Relaxed surfaces of YZr3Mg4 (Im-3m)

Miller indices refer to the conventional cell with roughly a = 7.2 Å. A slab's termination, or an adsorbate's site, needn't be the most stable one. Unless it was free, the lattice is the bulk crystal's, which may come from another functional.

A (100) slab (12 Mg, 3 Y and 9 Zr atoms, net moment 2.6 μB), relaxed in r2SCAN with the first 8 atoms held:
24
Lattice="7.1698 0 0 0 7.1698 0 0 0 24.2623" pbc="T T F"
Mg 1.792 1.792 11.235
Mg 5.377 1.792 11.235
Mg 1.792 5.377 11.235
Mg 5.377 5.377 11.235
Y 0 0 13.027
Zr 3.585 0 13.027
Zr 0 3.585 13.027
Zr 3.585 3.585 13.027
Mg 1.692 1.686 7.502
Mg 5.478 1.686 7.502
Mg 1.692 5.484 7.502
Mg 5.478 5.484 7.502
Zr 0 0 9.42
Zr 3.585 0 9.433
Zr 0 3.585 9.429
Y 3.585 3.585 9.352
Mg 1.835 1.858 14.756
Mg 5.334 1.858 14.756
Mg 1.835 5.311 14.756
Mg 5.334 5.311 14.756
Zr 3.585 0 16.262
Zr 0 3.585 16.349
Zr 0 0 16.414
Y 3.585 3.585 16.829

A (110) slab (12 Mg, 3 Y and 9 Zr atoms, net moment 7.1 μB), relaxed in r2SCAN with the first 8 atoms held:
24
Lattice="6.2092 0 0 -2.0697 5.8541 0 0 0 27.9745" pbc="T T F"
Mg 1.035 1.464 12.72
Zr 4.139 1.464 12.72
Zr 0 4.391 12.72
Mg 3.105 4.391 12.72
Y 0 0 15.255
Mg 3.105 0 15.255
Mg -1.035 2.927 15.255
Zr 2.07 2.927 15.255
Mg 1.074 1.519 7.339
Mg 3.066 4.335 7.339
Zr 4.235 1.396 7.937
Zr -0.095 4.458 7.937
Zr 0 0 10.048
Y 2.07 2.927 10.013
Mg 3.105 0 10.339
Mg -1.035 2.927 10.339
Mg 1.086 1.536 17.716
Mg 3.053 4.318 17.716
Zr 4.16 1.449 17.88
Zr -0.021 4.405 17.88
Zr 0 0 19.999
Y 2.07 2.927 20.338
Mg 3.105 0 20.42
Mg -1.035 2.927 20.42

A (310) slab (20 Mg, 5 Y and 15 Zr atoms, net moment 5.2 μB), relaxed in r2SCAN with the first 12 atoms held:
40
Lattice="7.1698 0 0 -3.5849 11.3365 0 0 0 26.6365" pbc="T T F"
Zr 0 1.134 12.185
Zr 3.585 1.134 12.185
Mg -1.792 6.802 12.185
Mg 1.792 6.802 12.185
Y 0 4.535 13.318
Zr 3.585 4.535 13.318
Mg -1.792 10.203 13.318
Mg 1.792 10.203 13.318
Mg 1.792 2.267 14.452
Mg 5.377 2.267 14.452
Zr 0 7.936 14.452
Zr 3.585 7.936 14.452
Mg 1.697 4.925 7.566
Mg 5.473 4.925 7.566
Y 3.585 2.489 8.666
Mg -1.69 7.954 8.659
Mg 1.69 7.954 8.659
Zr 0 2.553 9.056
Mg -1.758 11.309 9.824
Mg 1.758 11.309 9.824
Zr 0 5.671 9.924
Zr 3.585 5.668 9.893
Y 3.585 9.03 10.994
Mg 1.874 3.425 11.135
Mg 5.296 3.425 11.135
Zr 0 9.022 11.068
Mg 1.837 5.732 15.559
Mg 5.333 5.732 15.559
Y 3.585 0.049 15.792
Zr 0 0.114 15.772
Mg -1.85 8.981 16.546
Mg 1.85 8.981 16.546
Zr 3.585 3.498 16.577
Zr 0 3.444 16.671
Zr 0 6.889 17.601
Y 3.585 6.754 18.076
Mg 1.837 1.257 18.182
Mg 5.333 1.257 18.182
Zr 3.585 10.094 18.613
Zr 0 9.82 18.739

A (211) slab (16 Mg, 4 Y and 12 Zr atoms, net moment 3.1 μB), relaxed in r2SCAN with the first 12 atoms held:
32
Lattice="6.2092 0 0 0 10.1396 0 0 0 27.0082" pbc="T T F"
Zr 0 0 12.041
Mg 3.105 0 12.041
Y 0 5.07 12.041
Mg 3.105 5.07 12.041
Mg 1.035 2.535 13.504
Zr 4.139 2.535 13.504
Mg 1.035 7.605 13.504
Zr 4.139 7.605 13.504
Y 2.07 0 14.968
Mg 5.174 0 14.968
Zr 2.07 5.07 14.968
Mg 5.174 5.07 14.968
Mg 2.827 7.389 7.544
Zr 6.004 7.438 8.103
Mg 1.109 4.824 8.962
Y 4.026 10.119 8.96
Mg 0.925 0.009 9.136
Zr 4.151 5.294 9.273
Mg 5.348 2.52 10.423
Zr 2.029 7.582 10.533
Zr 2.252 2.485 10.706
Mg 5.098 7.722 10.782
Mg 3.197 2.642 16.231
Zr 6.054 7.558 16.275
Zr 0.078 2.536 16.508
Mg 2.964 7.568 16.581
Zr 4.136 0.22 17.712
Mg 1.159 5.142 17.881
Y 4.279 4.969 18.034
Mg 0.955 9.846 18.07
Zr 2.188 2.359 18.903
Mg 5.35 2.269 19.531
